Relaxed structures from a DFT study of interstitial O in amorphous Ga-Zn oxide (Ga:Zn = 5:1)

They can include metastable forms and reference structures, such as a clean host or a free molecule. Learned potentials proposed many of the starting structures, and made any amorphous part.

A periodic cell (Ga60O103Zn12, charge -2), relaxed in HSE06:
175
Lattice="12.8622 0 0 0 12.8622 0 0 0 12.8622" pbc="T T T"
Ga 4.371 1.585 0.047
O 10.66 0.869 0.122
O 2.63 2.179 0.096
Ga 9.324 4.274 0.127
O 12.27 6.559 0.118
O 9.602 8.217 0.094
O 2.15 5.728 0.365
O 6.716 8.257 0.431
O 7.595 0.901 0.463
Ga 2.55 9.878 0.493
O 7.97 5.514 0.586
O 4.95 5.947 0.627
O 1.107 8.728 0.791
Ga 8.222 7.243 0.918
Ga 9.847 9.87 0.948
O 3.869 8.678 1.009
O 5.735 11.018 0.973
O 0.454 0.349 1.107
O 9.141 2.814 1.262
O 2.823 11.515 1.28
O 0.425 3.974 1.493
O 10.495 4.923 1.623
Ga 3.504 5.508 1.605
Ga 11.564 0.718 1.697
Ga 12.211 5.495 1.722
Ga 6.665 9.63 1.733
O 4.487 1.042 1.843
O 8.34 10.417 1.843
Ga 7.75 1.908 2.146
Zn 4.598 11.998 2.185
Zn 12.761 8.517 2.282
O 10.979 9.325 2.292
O 3.341 3.808 2.421
O 10.804 12.123 2.435
Ga 1.627 12.463 2.389
O 6.302 3.096 2.49
Ga 1.539 3.231 2.711
O 8.461 7.75 2.655
Ga 10.131 3.442 2.79
Ga 4.632 2.52 2.904
O 0.587 10.999 2.858
O 11.387 2.024 3.005
O 12.813 6.67 3.011
Zn 4.057 8.294 2.976
O 3.226 6.503 3.128
Zn 8.991 11.819 3.067
O 7.691 0.346 3.232
O 1.736 1.496 3.213
O 5.923 8.782 3.178
O 5.989 5.856 3.332
Ga 11.7 10.895 3.568
O 8.538 3.045 3.678
Ga 7.217 4.341 3.738
Ga 9.598 8.745 3.82
Ga 7.03 7.375 4
O 5.306 11.753 4.042
O 2.542 12.099 4.076
O 1.16 4.269 4.246
O 3.2 9.552 4.187
O 10.86 4.444 4.264
O 12.77 9.203 4.27
O 10 10.527 4.317
Ga 1.513 10.243 4.365
Ga 2.14 5.838 4.451
O 8.147 5.773 4.538
Ga 2.718 0.928 4.706
O 4.247 1.943 4.681
O 10.619 7.452 4.715
Ga 6.766 12.627 4.704
Zn 11.303 1.289 4.832
Ga 5.082 5.595 4.941
Ga 12.488 7.425 4.898
Ga 9.85 5.805 5.041
O 8.101 8.584 4.997
O 12.141 12.335 4.975
O 5.969 3.993 5.11
Ga 4.37 10.615 5.14
Ga 12.405 4.228 5.204
O 1.493 7.3 5.262
O 5.659 7.143 5.649
O 9.688 0.693 5.672
O 3.431 5.23 5.683
O 7.794 11.463 5.693
Zn 9.871 11.658 5.975
O 6.562 1.034 6.062
Ga 5.501 2.557 6.066
O 12.38 2.624 6.071
O 12.398 5.809 6.063
Ga 7.316 9.749 6.13
O 5.503 9.639 6.248
O 1.249 10.643 6.226
O 1.726 0.944 6.251
Ga 0.523 12.37 6.298
Ga 8.352 1.338 6.707
O 3.762 11.51 6.682
O 7.993 3.083 6.922
O 9.981 5.537 6.886
O 3.049 8.628 7.033
Ga 1.491 7.625 7.104
Ga 4.801 7.965 7.064
O 12.516 8.052 7.074
O 10.654 10.349 7.123
Ga 0.939 2.34 7.198
Ga 3.419 4.941 7.544
O 4.728 3.28 7.567
Ga 11.427 6.58 7.614
Zn 12.472 10.068 7.613
Ga 9.061 4.223 7.738
Ga 2.536 10.306 7.668
O 7.85 9.196 7.817
O 2.076 3.648 7.867
O 12.838 12.155 8
O 4.688 6.198 8.133
Ga 4.902 11.743 8.141
O 1.984 6.246 8.191
Ga 9.611 9.432 8.243
O 8.813 0.513 8.324
O 10.079 7.68 8.586
O 1.149 9.48 8.738
O 6.543 11.239 8.685
O 4.542 0.526 8.758
O 5.097 8.606 8.839
O 0.699 1.783 8.929
O 10.131 3.3 8.944
O 8.121 5.274 8.969
Ga 4.892 2.28 9.118
O 12.119 5.725 9.114
O 3.538 10.859 9.182
Ga 9.78 1.573 9.444
Ga 6.674 9.478 9.366
Zn 8.075 12.057 9.581
Ga 0.088 0.038 9.687
Ga 1.852 3.016 9.693
Ga 0.983 6.03 9.711
Ga 8.772 6.896 9.657
Ga 5.386 6.859 9.79
O 9.476 10.49 9.761
O 6.554 2.517 9.852
Ga 7.096 4.262 10.102
O 7.223 7.776 10.055
O 11.33 0.909 10.227
O 3.453 2.384 10.245
Zn 10.896 4.68 10.195
Zn 3.405 0.18 10.337
Ga 3.96 9.48 10.437
O 12.528 11.146 10.486
O 1.437 4.523 10.636
Ga 0.715 9.476 10.557
O 5.81 5.347 10.742
O 1.577 0.066 10.908
O 1.125 7.493 10.851
O 8.827 1.248 11.007
O 9.903 6.276 10.999
O 5.603 10.121 10.987
Ga 10.865 10.547 10.953
O 4.319 7.714 11.12
O 11.745 8.9 11.206
O 2.389 9.857 11.476
O 7.652 11.868 11.479
O 7.985 3.769 11.654
O 4.707 0.08 11.841
Ga 7.254 2.045 11.786
Ga 11.348 2.037 11.762
O 10.732 3.745 11.839
O 0.259 2.377 11.862
Ga 10.959 7.421 11.965
Ga 5.965 11.572 12.093
Ga 9.007 12.82 12.44
Ga 1.307 1.011 12.455
O 5.679 2.787 12.527
O 10.109 11.16 12.523
Zn 1.4 3.922 12.562
Zn 6.229 4.704 12.74
Ga 1.178 7.159 12.665
Ga 5.012 7.665 12.83
